Relaxed point defects in K5Hf4Au3O12 (P-62m)

Each is one defect in a periodic cell, named by the atoms that it adds and removes. Nearby atoms may have rearranged, and its site needn't be the most stable one. Unless it was free, the lattice is the bulk crystal's, which may come from another functional.

O in place of one Hf atom (Au9Hf11K15O37, charge -5, atomic moments summing to 0.8 μB), loosely relaxed in r2SCAN:
72
Lattice="8.7391 5.0455 0 0 10.0911 0 0 0 12.5717" pbc="T T T"
K 4.647 5.046 0.137
K 7.545 10.253 0.077
K 4.884 11.635 0.117
K 7.858 13.703 0.126
K 8.051 6.678 0.441
K 1.778 3.629 0.529
O 0.85 5.712 1.707
O 6.216 7.666 1.683
O 1.608 1.491 1.785
O 8.282 8.769 1.809
O 4.083 3.034 2.025
O 6.418 4.894 2.025
O 3.727 6.759 2.031
O 1.106 8.417 1.965
O 3.808 9.919 1.957
O 6.937 12.093 1.959
Hf 0.031 6.845 3.004
Hf 2.904 8.368 2.98
Hf 5.606 6.551 3.079
Hf 3.035 11.612 3.06
Hf 5.821 13.37 3.142
K 6.312 9.618 3.502
K 0.093 0.406 3.73
K 2.426 4.872 3.746
O 5.029 4.816 4.295
O 1.646 7.352 4.259
O 4.425 7.818 4.284
O 2.622 9.96 4.28
O 4.876 11.905 4.263
O 7.547 13.271 4.264
O 1.928 2.5 4.402
O 7.03 7.054 4.389
O 8.496 10.486 4.386
Au 1.672 2.708 6.344
Au 5.344 4.993 6.292
Au 1.641 7.324 6.275
Au 7.356 7.27 6.328
Au 4.513 7.839 6.291
Au 2.628 10.07 6.293
Au 8.474 10.186 6.33
Au 4.671 12.188 6.267
Au 7.503 13.039 6.269
K 0.025 0.045 8.197
K 2.909 5.049 8.212
K 5.879 10.093 8.197
O 1.607 2.808 8.423
O 5.55 5.081 8.374
O 1.643 7.307 8.36
O 7.487 7.341 8.42
O 4.574 7.861 8.368
O 2.618 10.14 8.373
O 8.463 10.092 8.414
O 4.545 12.377 8.363
O 7.456 12.899 8.352
Hf 2.946 8.443 9.541
Hf 2.945 1.73 9.632
Hf 5.851 3.395 9.595
Hf 5.873 6.749 9.635
Hf 0.019 6.76 9.596
Hf 0.032 3.392 9.696
O 4.066 7.049 10.641
O 1.164 8.181 10.617
O 3.593 10.114 10.642
O 4.119 3.073 10.696
O 0.629 5.117 10.71
O 6.43 5.064 10.708
O 7.007 8.096 10.736
O 7.017 12.162 10.694
O 1.232 2.062 10.761
K 2.114 6.737 12.52
K 4.874 8.578 12.537
K 1.868 10.003 12.552

O in place of one Au atom (Au8Hf12K15O37, charge -1), loosely relaxed in r2SCAN:
72
Lattice="8.7391 5.0455 0 0 10.0911 0 0 0 12.5717" pbc="T T T"
K 4.66 5.046 0.002
K 4.964 8.582 0.001
K 1.746 10.092 0.007
K 4.966 11.597 0.001
O 1.157 2.03 1.878
O 4.072 3.053 1.889
O 0.585 5.045 1.898
O 6.422 5.046 1.907
O 4.071 7.036 1.895
O 1.157 8.061 1.883
O 6.979 8.076 1.898
O 3.494 10.09 1.944
O 6.982 12.106 1.893
Hf 2.909 1.723 2.982
Hf 5.823 3.369 2.998
Hf 5.825 6.721 3.001
Hf 2.91 8.37 2.984
Hf 8.728 8.408 2.988
Hf 8.727 11.77 2.987
O 1.583 2.752 4.229
O 5.536 5.044 4.237
O 1.581 7.341 4.233
O 7.419 7.317 4.231
O 4.487 7.792 4.242
O 2.64 10.093 4.189
O 8.436 10.089 4.228
O 4.482 12.396 4.237
O 7.406 12.844 4.233
K 2.893 5.046 4.392
K 0.055 10.079 4.42
K 5.762 10.097 4.387
O 2.391 10.09 5.657
Au 1.594 2.701 6.294
Au 5.551 5.051 6.299
Au 1.597 7.391 6.293
Au 7.393 7.356 6.287
Au 4.453 7.828 6.303
Au 8.469 10.092 6.289
Au 4.446 12.38 6.303
Au 7.375 12.799 6.286
K 0.111 10.078 7.947
O 1.586 2.757 8.344
K 2.89 5.047 8.297
O 1.584 7.336 8.341
O 7.424 7.309 8.34
K 5.804 10.096 8.26
O 8.449 10.089 8.343
O 7.411 12.852 8.336
O 5.521 5.045 8.351
O 4.494 7.819 8.351
O 4.49 12.367 8.356
O 2.572 10.092 8.493
Hf 0.002 3.349 9.575
Hf 5.817 3.368 9.594
Hf 0 6.739 9.576
Hf 5.819 6.721 9.593
Hf 2.899 8.463 9.582
Hf 2.897 11.721 9.584
O 1.154 2.015 10.696
O 4.1 3.05 10.701
O 0.603 5.046 10.665
O 6.419 5.045 10.689
O 4.1 7.039 10.696
O 1.154 8.076 10.691
O 6.989 8.082 10.678
O 6.991 12.101 10.683
O 3.584 10.089 10.776
K 2.057 3.548 12.552
K 2.056 6.545 12.552
K 7.873 6.55 12.564
K 7.569 10.09 12.557
K 7.874 13.635 12.564

O in place of one Au atom (Au8Hf12K15O37, charge -3), loosely relaxed in r2SCAN:
72
Lattice="8.7391 5.0455 0 0 10.0911 0 0 0 12.5717" pbc="T T T"
K 4.691 5.04 0
K 7.887 6.538 -0.001
K 7.575 10.093 0.001
O 1.127 8.138 1.823
O 3.61 10.109 1.757
O 1.166 1.987 1.859
O 4.122 3.058 1.877
O 0.618 5.017 1.874
O 6.459 5.039 1.9
O 4.128 7.04 1.858
O 7.011 8.065 1.881
O 6.992 12.091 1.867
Hf 0.034 3.345 2.996
Hf 0.075 6.716 3.002
Hf 5.824 6.721 2.988
Hf 2.895 8.408 2.978
Hf 2.937 11.699 2.969
Hf 5.849 13.418 2.977
K 8.729 5.063 3.921
O 2.622 10.065 4.038
O 1.708 7.164 4.06
O 1.62 2.736 4.2
O 5.551 5.026 4.22
O 7.408 7.348 4.217
O 4.503 7.798 4.234
O 8.5 10.062 4.23
O 4.542 12.318 4.212
O 7.463 12.813 4.209
K 5.863 10.055 4.347
K 2.918 4.992 4.479
O 0.475 0.376 6.298
Au 1.622 2.583 6.281
Au 5.602 5.01 6.282
Au 7.411 7.277 6.283
Au 4.393 7.796 6.282
Au 1.548 8.71 6.271
Au 8.558 10.067 6.284
Au 4.521 12.325 6.28
Au 7.526 12.83 6.283
K 2.918 4.984 8.09
K 5.857 10.049 8.218
O 5.55 5.017 8.345
O 7.405 7.337 8.348
O 4.5 7.79 8.33
O 8.493 10.052 8.338
O 4.538 12.31 8.348
O 1.617 2.73 8.364
O 7.458 12.799 8.356
O 1.705 7.147 8.515
O 2.612 10.053 8.524
K 8.72 5.046 8.667
Hf 0.03 3.333 9.568
Hf 0.071 6.705 9.566
Hf 5.821 6.713 9.577
Hf 2.893 8.398 9.583
Hf 2.934 11.688 9.588
Hf 5.845 13.408 9.588
O 1.162 1.973 10.701
O 4.115 3.053 10.682
O 0.61 5.007 10.693
O 6.455 5.03 10.666
O 4.125 7.031 10.706
O 1.12 8.136 10.741
O 7.006 8.056 10.684
O 6.986 12.086 10.702
O 3.608 10.102 10.802
K 2.09 3.521 12.561
K 2.073 6.556 12.569
K 4.989 8.596 12.564
K 1.756 10.088 12.569
K 4.989 11.605 12.567
K 7.878 13.623 12.568

O in place of one Au atom (Au8Hf12K15O37, charge -2, atomic moments summing to 0.9 μB), loosely relaxed in r2SCAN:
72
Lattice="8.7391 5.0455 0 0 10.0911 0 0 0 12.5717" pbc="T T T"
K 7.593 10.091 0
O 1.137 8.115 1.829
O 3.601 10.093 1.782
O 1.165 1.98 1.875
O 4.118 3.041 1.891
O 0.627 5.015 1.895
O 6.458 5.03 1.912
O 4.121 7.031 1.87
O 7.011 8.057 1.888
O 6.999 12.084 1.904
Hf 0.029 3.344 2.993
Hf 0.075 6.721 3.016
Hf 5.818 6.712 2.987
Hf 2.893 8.404 2.977
Hf 2.934 11.693 2.98
Hf 5.838 13.416 2.988
K 8.717 5.064 3.889
O 1.668 7.237 4.129
O 2.604 10.057 4.059
O 1.604 2.714 4.218
O 5.533 5.021 4.227
O 7.396 7.352 4.228
O 4.494 7.787 4.244
O 8.505 10.063 4.24
O 4.536 12.31 4.23
O 7.473 12.839 4.235
K 5.859 10.045 4.3
K 2.885 5.019 4.453
O 0.576 0.365 6.279
Au 1.595 2.566 6.282
Au 5.566 5.011 6.283
Au 7.375 7.319 6.283
Au 4.428 7.802 6.283
Au 1.789 8.792 6.265
Au 8.55 10.085 6.284
Au 4.517 12.296 6.283
Au 7.545 12.865 6.284
K 2.888 5.007 8.12
O 1.6 2.706 8.345
O 5.534 5.016 8.339
O 7.394 7.345 8.338
O 4.493 7.782 8.321
K 5.857 10.04 8.268
O 8.501 10.057 8.327
O 4.534 12.303 8.335
O 7.471 12.831 8.334
O 1.669 7.218 8.449
O 2.599 10.047 8.501
K 8.714 5.055 8.669
Hf 0.026 3.337 9.573
Hf 0.074 6.713 9.553
Hf 5.815 6.707 9.579
Hf 2.888 8.395 9.585
Hf 2.931 11.684 9.582
Hf 5.836 13.41 9.578
O 1.163 1.974 10.689
O 4.113 3.037 10.671
O 0.623 5.008 10.674
O 6.454 5.024 10.655
O 4.118 7.025 10.695
O 1.132 8.113 10.739
O 7.007 8.053 10.676
O 6.994 12.08 10.665
O 3.599 10.09 10.78
K 2.092 3.506 12.565
K 4.696 5.028 12.57
K 2.077 6.542 12.57
K 7.885 6.533 12.569
K 4.987 8.586 12.565
K 1.758 10.081 12.567
K 4.988 11.596 12.567
K 7.873 13.599 12.568

O in place of one Au atom (Au8Hf12K15O37, charge -4, atomic moments summing to 0.8 μB), loosely relaxed in r2SCAN:
72
Lattice="8.7391 5.0455 0 0 10.0911 0 0 0 12.5717" pbc="T T T"
O 3.616 10.125 1.719
O 4.122 6.985 1.751
O 1.082 8.15 1.778
O 1.168 1.987 1.851
O 4.116 3.063 1.883
O 0.59 5 1.855
O 6.472 4.998 1.882
O 7.031 8.042 1.851
O 6.963 12.068 1.868
Hf 5.81 6.734 2.944
Hf 2.922 8.39 2.921
Hf 0.027 3.339 2.996
Hf 0.085 6.711 2.975
Hf 2.934 11.691 2.953
Hf 5.852 13.415 2.974
K 8.714 5.06 3.889
O 1.77 7.083 3.925
O 4.576 7.902 4.036
O 2.57 10.049 3.97
O 1.611 2.717 4.196
O 5.55 5.043 4.204
O 7.399 7.355 4.21
O 8.509 10.059 4.227
O 4.533 12.313 4.216
O 7.489 12.817 4.2
K 5.872 10.057 4.425
K 2.922 4.962 4.513
O 0.361 0.339 6.282
Au 1.597 2.545 6.282
Au 5.595 5.059 6.282
Au 7.368 7.307 6.282
Au 4.199 7.732 6.283
Au 1.713 8.856 6.282
Au 8.587 10.081 6.283
Au 4.52 12.337 6.282
Au 7.589 12.871 6.283
K 2.922 4.963 8.054
K 5.872 10.057 8.142
O 8.51 10.059 8.338
O 4.533 12.313 8.348
O 1.61 2.717 8.369
O 5.55 5.043 8.361
O 7.398 7.355 8.355
O 7.489 12.817 8.365
O 4.576 7.901 8.53
O 1.769 7.083 8.639
O 2.569 10.049 8.594
K 8.713 5.059 8.675
Hf 0.026 3.339 9.569
Hf 0.086 6.711 9.591
Hf 5.81 6.733 9.621
Hf 2.921 8.389 9.644
Hf 2.933 11.691 9.612
Hf 5.852 13.415 9.591
O 1.168 1.987 10.714
O 4.116 3.063 10.682
O 0.588 4.999 10.711
O 6.472 4.997 10.684
O 7.03 8.042 10.714
O 6.963 12.068 10.697
O 4.122 6.985 10.814
O 1.082 8.151 10.788
O 3.615 10.126 10.845
K 2.084 3.533 12.568
K 4.694 5.011 12.568
K 2.065 6.54 12.568
K 7.895 6.503 12.568
K 5.012 8.616 12.568
K 1.737 10.086 12.569
K 7.557 10.09 12.569
K 4.991 11.623 12.569
K 7.851 13.6 12.569

K in place of one O atom (Au9Hf12K16O35, charge +1), relaxed in r2SCAN:
72
Lattice="8.7391 5.0455 0 0 10.0911 0 0 0 12.5717" pbc="T T T"
K 1.859 10.092 0.03
O 1.189 2.099 1.804
O 4.116 3.067 1.786
O 0.59 5.048 1.826
O 4.115 7.023 1.789
O 1.194 7.991 1.803
O 6.98 8.099 1.832
O 6.984 12.087 1.829
O 6.491 5.046 1.865
O 3.133 10.092 2.798
Hf 2.909 1.997 2.931
Hf 2.91 8.101 2.931
Hf 8.716 8.457 2.929
Hf 8.714 11.728 2.927
Hf 5.883 6.71 2.974
Hf 5.881 13.469 2.975
K 0.115 10.088 3.238
O 7.443 7.335 4.146
O 7.433 12.836 4.15
O 1.615 2.854 4.196
O 5.585 5.043 4.195
O 1.606 7.269 4.203
O 4.489 7.738 4.221
O 8.426 10.094 4.171
O 4.49 12.436 4.215
K 5.833 10.089 4.254
K 2.98 5.062 4.637
K 3.033 10.097 5.95
Au 0.133 10.085 6.105
Au 7.461 7.379 6.244
Au 8.481 10.094 6.244
Au 7.45 12.786 6.246
Au 1.591 2.747 6.305
Au 5.726 5.037 6.269
Au 1.587 7.386 6.3
Au 4.585 7.648 6.293
Au 4.584 12.529 6.293
O 5.633 5.041 8.318
K 2.991 5.057 8.337
O 1.666 7.326 8.34
O 7.459 7.378 8.32
O 4.551 7.798 8.316
K 5.905 10.085 8.31
O 8.536 10.092 8.296
O 4.555 12.366 8.322
O 7.448 12.79 8.318
O 1.677 2.785 8.352
O 2.662 10.092 8.457
K 0.04 10.087 8.979
Hf 0.062 3.367 9.533
Hf 0.059 6.722 9.533
Hf 5.885 6.731 9.552
Hf 2.97 8.452 9.571
Hf 2.969 11.731 9.573
Hf 5.882 13.444 9.552
O 0.667 5.046 10.622
O 6.509 5.043 10.642
O 1.197 1.965 10.659
O 4.153 3.047 10.658
O 4.154 7.04 10.654
O 1.201 8.12 10.655
O 7.047 8.085 10.657
O 7.05 12.095 10.66
O 3.628 10.088 10.788
K 2.092 3.576 12.443
K 2.094 6.514 12.443
K 4.726 5.044 12.498
K 7.926 6.562 12.505
K 5.088 8.549 12.463
K 7.628 10.09 12.473
K 5.089 11.628 12.465
K 7.928 13.623 12.503

K in place of one O atom (Au9Hf12K16O35, charge -1), loosely relaxed in r2SCAN:
72
Lattice="8.7391 5.0455 0 0 10.0911 0 0 0 12.5717" pbc="T T T"
K 2.031 3.519 0.033
K 1.923 10.109 0.18
O 4.26 2.899 1.743
O 0.233 5.153 1.67
O 4.11 7.072 1.818
O 1.208 8.009 1.814
O 6.956 8.117 1.812
O 7.005 12.209 1.795
O 1.041 1.897 1.942
O 6.471 5.101 1.861
O 3.124 10.122 2.835
Hf 0.049 3.506 2.896
O 2.08 3.971 2.936
Hf 8.689 11.762 2.899
Hf 2.854 2.2 3.013
Hf 5.87 3.402 2.955
Hf 5.89 6.766 2.972
Hf 2.909 8.163 2.973
K 0.074 10.061 3.347
O 5.641 5.086 4.21
O 1.572 7.355 4.238
O 7.407 7.464 4.153
K 5.829 10.128 4.191
O 8.45 10.151 4.179
O 4.532 12.506 4.243
O 7.386 12.791 4.158
O 4.487 7.761 4.265
K 3.024 5.157 4.883
Au 1.428 2.42 5.452
K 3.044 10.082 6.051
Au 8.572 10.047 6.245
Au 0.073 10.054 6.2
Au 5.795 5.025 6.283
Au 1.545 7.439 6.333
Au 7.463 7.405 6.25
Au 4.607 7.651 6.33
Au 4.554 12.536 6.312
Au 7.432 12.722 6.253
K 2.975 5 8.233
O 5.63 4.995 8.343
O 7.486 7.326 8.335
O 8.582 10.046 8.307
K 5.947 10.062 8.313
O 4.557 12.318 8.345
O 1.677 7.294 8.377
O 4.57 7.797 8.363
O 7.45 12.727 8.351
O 1.728 2.784 8.468
O 2.628 10.056 8.535
K 0.037 10.028 9.069
Hf 0.132 3.3 9.531
Hf 0.08 6.669 9.556
Hf 5.892 6.688 9.579
Hf 2.981 8.415 9.644
Hf 2.928 11.734 9.609
Hf 5.875 13.394 9.575
O 4.16 2.999 10.702
O 0.674 4.994 10.65
O 6.496 4.991 10.675
O 4.152 6.96 10.681
O 1.214 8.049 10.704
O 7.037 8.011 10.667
O 7.061 12.063 10.683
O 1.187 1.89 10.778
O 3.64 10.003 10.846
K 7.501 10.027 12.342
K 4.695 4.982 12.539
K 2.059 6.45 12.533
K 5.065 8.474 12.49
K 5.098 11.549 12.49
K 7.97 13.636 12.494
K 7.913 6.535 12.566

K in place of one O atom (Au9Hf12K16O35, charge -3), loosely relaxed in r2SCAN:
72
Lattice="8.7391 5.0455 0 0 10.0911 0 0 0 12.5717" pbc="T T T"
K 2.011 6.552 0.007
K 1.807 10.077 0.176
O 0.298 5.02 1.599
O 4.025 3.111 1.679
O 6.853 12.081 1.745
O 1.045 1.984 1.766
O 6.405 5.04 1.794
O 4.068 7.108 1.805
O 6.835 8.11 1.753
O 1.018 8.152 1.838
Hf 8.701 8.474 2.837
O 3.02 10.083 2.755
Hf 8.671 11.667 2.825
Hf 2.886 2.066 2.926
Hf 5.857 6.695 2.904
Hf 5.831 13.401 2.962
Hf 2.806 8.036 3.077
K 0.038 10.098 3.267
O 1.774 6.459 3.495
O 1.767 3.436 3.717
K 5.733 9.981 3.854
O 7.471 7.297 4.021
O 4.589 12.222 3.989
O 8.238 10.076 4.118
O 7.497 12.857 4.083
O 5.686 5.004 4.192
O 4.559 7.676 4.225
K 3.063 5.165 4.959
Au 1.847 7.994 5.864
Au 1.597 2.385 6.116
Au 0.355 10.141 6.094
Au 7.549 7.321 6.234
Au 8.501 10.061 6.178
Au 7.608 12.828 6.191
Au 5.917 5.003 6.274
Au 4.639 7.611 6.297
K 3.688 10.371 6.268
Au 4.117 3.072 6.628
O 8.661 10.07 8.25
O 5.779 5.012 8.344
O 4.57 7.773 8.347
O 7.523 12.792 8.277
O 1.722 7.287 8.449
O 7.52 7.367 8.421
K 6.111 9.879 8.374
K 3.034 5.139 8.576
O 2.573 10.084 8.579
O 1.832 2.911 8.674
O 4.767 11.895 8.701
K 8.738 15.122 9.001
Hf 0.127 6.728 9.491
Hf 5.867 13.345 9.534
Hf 0.155 3.333 9.595
Hf 5.912 6.719 9.621
Hf 2.92 8.424 9.626
Hf 2.995 11.716 9.696
O 4.112 3.182 10.711
O 0.64 5.063 10.661
O 6.479 5.059 10.709
O 4.127 7.007 10.688
O 6.972 8.105 10.712
O 7.069 12.134 10.654
O 1.092 1.89 10.834
O 1.167 8.134 10.753
O 3.569 10.057 10.934
K 7.432 10.107 12.327
K 1.994 3.592 12.513
K 4.64 5.073 12.501
K 7.854 6.547 12.537
K 4.975 8.558 12.518
K 5.007 11.674 12.475
K 7.872 13.661 12.507

K in place of one O atom (Au9Hf12K16O35, charge -2, atomic moments summing to 0.8 μB), loosely relaxed in r2SCAN:
72
Lattice="8.7391 5.0455 0 0 10.0911 0 0 0 12.5717" pbc="T T T"
K 1.817 10.075 0.133
O 0.348 5.035 1.64
O 4.039 3.074 1.683
O 1.024 1.949 1.81
O 6.397 5.046 1.81
O 4.024 7.031 1.826
O 1.087 8.054 1.759
O 6.835 8.097 1.792
O 6.864 12.087 1.764
O 3.03 10.075 2.739
Hf 8.653 11.68 2.845
Hf 2.884 2.078 2.944
Hf 5.844 6.683 2.929
Hf 8.708 8.477 2.855
Hf 2.796 8.078 3.015
Hf 5.823 13.396 2.972
K 0.035 10.053 3.232
O 1.821 3.559 3.607
O 1.579 6.85 3.905
K 5.726 9.975 3.857
O 4.583 12.222 4.017
O 7.465 7.294 4.078
O 8.232 10.076 4.121
O 7.477 12.866 4.095
O 5.687 5.007 4.203
O 4.499 7.672 4.232
K 3.084 5.256 4.823
Au 1.573 2.448 5.979
Au 1.839 8.04 6.116
Au 0.378 10.166 6.078
Au 7.539 7.312 6.222
Au 8.462 10.058 6.181
Au 7.617 12.843 6.197
Au 5.892 5.005 6.273
Au 4.613 7.632 6.3
K 3.762 10.455 6.307
Au 4.013 3.173 6.586
O 8.633 10.059 8.237
O 5.766 4.992 8.328
O 7.528 7.343 8.346
O 4.584 7.774 8.337
O 7.533 12.791 8.284
O 1.745 7.247 8.443
K 6.08 9.91 8.521
O 1.832 2.875 8.625
O 2.594 10.074 8.573
O 4.728 11.978 8.595
K 3.04 5.11 8.667
K 0.019 10.062 8.983
Hf 0.129 6.71 9.48
Hf 5.878 13.333 9.532
Hf 0.167 3.315 9.556
Hf 5.917 6.696 9.597
Hf 2.938 8.417 9.62
Hf 2.999 11.713 9.684
O 0.658 5.03 10.632
O 7.059 12.078 10.639
O 4.13 3.135 10.717
O 6.489 5.034 10.686
O 4.15 6.985 10.67
O 1.174 8.124 10.724
O 6.998 8.073 10.663
O 1.11 1.878 10.81
O 3.614 10.034 10.911
K 7.474 10.068 12.338
K 1.998 3.548 12.525
K 4.656 5.036 12.495
K 2.025 6.499 12.505
K 7.855 6.538 12.531
K 4.983 8.508 12.52
K 5.029 11.633 12.484
K 7.878 13.631 12.488

K in place of one Hf atom (Au9Hf11K16O36, charge -3), loosely relaxed in r2SCAN:
72
Lattice="8.7391 5.0455 0 0 10.0911 0 0 0 12.5717" pbc="T T T"
K 4.651 5.049 0.049
K 4.958 11.596 0.047
K 7.874 13.633 0.047
K 2.004 3.593 0.175
K 7.935 6.562 0.173
K 7.543 10.032 0.176
O 1.48 1.677 1.745
O 0.723 5.49 1.746
O 6.541 7.973 1.745
O 4.092 3.074 1.922
O 6.446 5.011 1.922
O 3.879 6.908 1.916
O 1.133 8.329 1.917
O 3.734 9.996 1.916
O 6.947 12.1 1.92
K 0.001 3.366 2.994
Hf 5.826 3.364 3.045
Hf 5.721 6.685 2.979
Hf 0.02 6.845 2.977
Hf 2.916 8.408 2.963
Hf 3.004 11.7 2.979
K 0.11 0.216 3.967
K 2.667 5.024 3.971
K 5.966 9.889 3.969
O 5.232 4.951 4.225
O 1.617 7.416 4.24
O 4.425 7.777 4.246
O 2.707 10.031 4.242
O 4.749 12.148 4.225
O 7.494 13.17 4.231
O 1.935 2.576 4.365
O 7.1 7.114 4.36
O 8.446 10.483 4.362
Au 1.656 2.713 6.326
Au 5.409 5.021 6.257
Au 7.358 7.292 6.324
Au 1.605 7.361 6.275
Au 4.485 7.797 6.275
Au 2.662 10.084 6.274
Au 8.464 10.183 6.327
Au 4.615 12.271 6.258
Au 7.459 12.989 6.261
K 0.002 0.015 8.206
K 2.897 5.035 8.201
K 5.84 10.08 8.21
O 5.535 5.049 8.347
O 4.529 7.823 8.345
O 2.611 10.104 8.349
O 4.516 12.36 8.347
O 7.428 12.862 8.345
O 1.578 2.774 8.392
O 1.601 7.298 8.351
O 7.444 7.332 8.393
O 8.455 10.074 8.395
Hf 2.917 1.694 9.604
Hf 5.826 3.365 9.581
Hf 5.835 6.719 9.603
Hf 2.914 8.409 9.553
Hf 8.729 11.771 9.605
Hf 0.001 3.365 9.655
O 4.047 7.021 10.64
O 1.143 8.127 10.639
O 3.552 10.087 10.639
O 1.19 2.028 10.731
O 4.08 3.046 10.685
O 6.424 5.038 10.685
O 0.565 5.064 10.73
O 6.986 8.051 10.728
O 6.977 12.104 10.687
K 2.047 6.669 12.565
K 4.858 8.531 12.564
K 1.84 10.033 12.564

Hf in place of one O atom (Au9Hf13K15O35, charge +2), loosely relaxed in r2SCAN:
72
Lattice="8.7391 5.0455 0 0 10.0911 0 0 0 12.5717" pbc="T T T"
K 5.009 11.676 0.071
O 1.246 8.094 1.846
O 1.264 1.986 1.895
O 0.667 5.052 1.864
O 6.524 5.054 1.88
O 4.16 7.063 1.875
O 7.063 8.095 1.872
O 3.571 10.112 1.921
O 7.098 12.167 1.865
O 4.205 2.951 2.313
Hf 0.105 6.726 2.948
Hf 2.991 8.387 2.925
Hf 0.064 3.401 2.979
Hf 5.894 6.78 2.988
Hf 2.885 11.726 3.048
Hf 6.023 13.549 2.995
K 0.059 10.101 3.408
K 5.973 10.12 4.057
O 1.625 2.767 4.236
O 5.622 5.078 4.227
O 1.681 7.351 4.197
O 7.467 7.388 4.206
O 4.586 7.878 4.215
O 2.616 10.036 4.249
O 8.587 10.112 4.213
O 7.503 12.838 4.215
K 2.968 5.062 4.319
Au 4.521 12.312 5.834
Au 1.642 7.485 6.249
Au 4.585 7.934 6.246
Au 1.65 2.714 6.304
Au 5.605 5.041 6.274
Au 7.44 7.398 6.268
Au 0.149 10.099 6.273
Au 8.609 10.127 6.252
Hf 2.782 10.18 6.253
Au 7.393 12.811 6.264
O 2.737 10.135 8.238
O 1.687 2.782 8.338
K 2.951 5.1 8.255
O 5.581 5.07 8.299
O 1.661 7.426 8.286
O 7.485 7.382 8.317
O 4.575 7.889 8.264
O 8.614 10.132 8.279
K 5.968 10.169 8.274
O 7.451 12.851 8.3
O 4.584 12.369 8.391
K 0.065 0.041 9.152
Hf 0.065 6.763 9.533
Hf 5.895 6.771 9.53
Hf 5.847 13.456 9.535
Hf 3.047 1.76 9.589
Hf 0.078 3.408 9.561
Hf 2.999 8.454 9.555
O 0.655 5.096 10.635
O 6.481 5.112 10.63
O 4.137 7.104 10.606
O 1.239 8.127 10.63
O 7.051 8.123 10.637
O 3.583 10.129 10.634
O 7.06 12.138 10.635
O 1.218 2.065 10.677
O 4.122 3.102 10.747
K 4.738 5.115 12.508
K 2.11 6.572 12.489
K 7.934 6.605 12.51
K 5.036 8.625 12.509
K 1.844 10.123 12.532
K 7.625 10.139 12.51
K 7.951 13.655 12.49
K 2.093 3.581 12.551

Hf in place of one O atom (Au9Hf13K15O35, charge +4), loosely relaxed in r2SCAN:
72
Lattice="8.7391 5.0455 0 0 10.0911 0 0 0 12.5717" pbc="T T T"
K 1.756 10.093 0.068
O 7.039 7.959 1.847
O 7.038 12.221 1.845
O 1.218 2.028 1.908
O 0.494 5.043 1.904
O 6.488 5.043 1.917
O 1.215 8.054 1.894
O 4.094 3.078 1.998
O 4.101 7.007 1.979
K 5.863 10.094 2.239
Hf 2.823 2.012 3.038
Hf 5.94 3.433 3.016
Hf 5.939 6.655 3.013
Hf 2.824 8.066 3.017
Hf 8.671 8.436 3.005
O 3.363 10.082 3.02
Hf 8.673 11.744 3.001
O 7.958 10.092 4.098
O 7.51 7.191 4.211
O 4.735 12.016 4.246
O 7.515 12.992 4.209
O 1.602 2.967 4.262
O 5.497 5.045 4.25
O 1.61 7.117 4.253
O 4.708 8.134 4.255
K 0.232 10.093 4.311
K 2.973 5.042 4.774
Hf 4.525 10.083 4.841
Au 8.112 10.106 6.18
Au 1.557 2.766 6.327
Au 5.581 5.056 6.312
Au 1.569 7.331 6.323
Au 7.451 7.275 6.266
Au 7.448 12.916 6.261
Au 4.583 7.8 6.378
Au 2.632 10.119 6.403
Au 4.623 12.375 6.38
O 8.371 10.095 8.216
O 1.564 2.739 8.327
O 5.517 5.047 8.32
O 1.569 7.348 8.328
O 7.359 7.329 8.286
O 7.358 12.857 8.28
O 4.436 7.803 8.371
O 4.449 12.361 8.381
K 2.876 5.046 8.505
K 8.634 5.048 8.453
O 2.446 10.093 8.531
K 5.766 10.084 8.599
Hf 8.695 8.413 9.486
Hf 8.694 11.772 9.482
Hf 2.84 1.671 9.642
Hf 5.79 3.375 9.569
Hf 5.791 6.716 9.571
Hf 2.837 8.424 9.639
O 0.598 5.048 10.527
O 6.948 8.102 10.617
O 6.948 12.086 10.616
O 1.097 2.028 10.668
O 4.031 3.092 10.67
O 6.399 5.048 10.651
O 4.033 7.008 10.671
O 1.095 8.071 10.662
O 3.525 10.094 10.79
K 7.644 10.095 12.347
K 5.004 8.463 12.394
K 5.002 11.73 12.396
K 1.989 3.578 12.483
K 1.988 6.508 12.468
K 7.89 6.532 12.459
K 7.891 13.653 12.459
K 4.659 5.047 12.56

Hf in place of one O atom (Au9Hf13K15O35, charge -2), loosely relaxed in r2SCAN:
72
Lattice="8.7391 5.0455 0 0 10.0911 0 0 0 12.5717" pbc="T T T"
K 7.732 6.558 0.005
K 4.959 8.584 0.033
K 4.945 11.62 0.042
K 7.732 13.647 0.003
K 4.689 5.043 0.083
O 3.155 10.109 1.495
O 1.018 8.031 1.591
O 1.014 2.061 1.662
O 0.492 5.04 1.799
O 4.008 6.828 1.929
O 6.978 8.026 1.921
O 6.976 12.15 1.905
O 4.003 3.239 1.961
O 6.415 5.036 2.032
Hf 2.824 8.378 2.546
Hf 2.821 1.699 2.612
Hf 0.051 3.338 2.92
Hf 0.068 6.763 2.895
Hf 5.781 6.804 3.102
Hf 5.798 13.374 3.083
O 4.68 8.667 3.502
O 4.651 11.484 3.553
O 1.684 2.632 4.049
O 1.693 7.484 3.959
O 0.23 5.067 4.216
K 2.903 5.068 4.215
O 7.477 12.775 4.248
O 5.56 5.015 4.292
O 7.468 7.404 4.255
K 0.023 10.09 4.276
K 6.597 10.097 4.51
Hf 3.934 10.037 4.79
Au 4.523 7.593 6.1
Au 4.583 12.408 6.178
Au 1.712 2.713 6.253
Au 0.161 5.091 6.301
Au 7.432 7.382 6.323
Au 1.709 7.523 6.261
Au 7.454 12.803 6.319
Au 5.53 5 6.351
Au 2.193 10.164 6.605
K 5.905 10.068 8.134
K 2.916 5.048 8.307
O 8.57 10.101 8.318
O 1.631 2.79 8.399
O 5.523 5.037 8.405
O 7.38 7.377 8.365
O 7.39 12.803 8.365
O 1.658 7.263 8.49
K 8.479 5.046 8.552
O 4.522 7.999 8.633
O 4.544 12.152 8.67
O 2.222 10.087 8.81
Hf 0.005 6.738 9.602
Hf 8.735 8.412 9.581
Hf 5.743 6.783 9.661
Hf 2.898 8.416 9.714
Hf 2.908 11.748 9.719
Hf 5.748 13.402 9.673
O 0.519 5.043 10.705
O 6.421 5.056 10.733
O 6.949 8.107 10.706
O 6.944 12.092 10.724
O 1.074 2.083 10.751
O 1.06 8.039 10.788
O 4.033 3.157 10.868
O 4.047 6.959 10.876
O 3.569 10.109 10.884
K 1.437 10.104 12.31
K 2.013 3.629 12.485
K 2.02 6.436 12.46
K 7.483 10.103 12.521
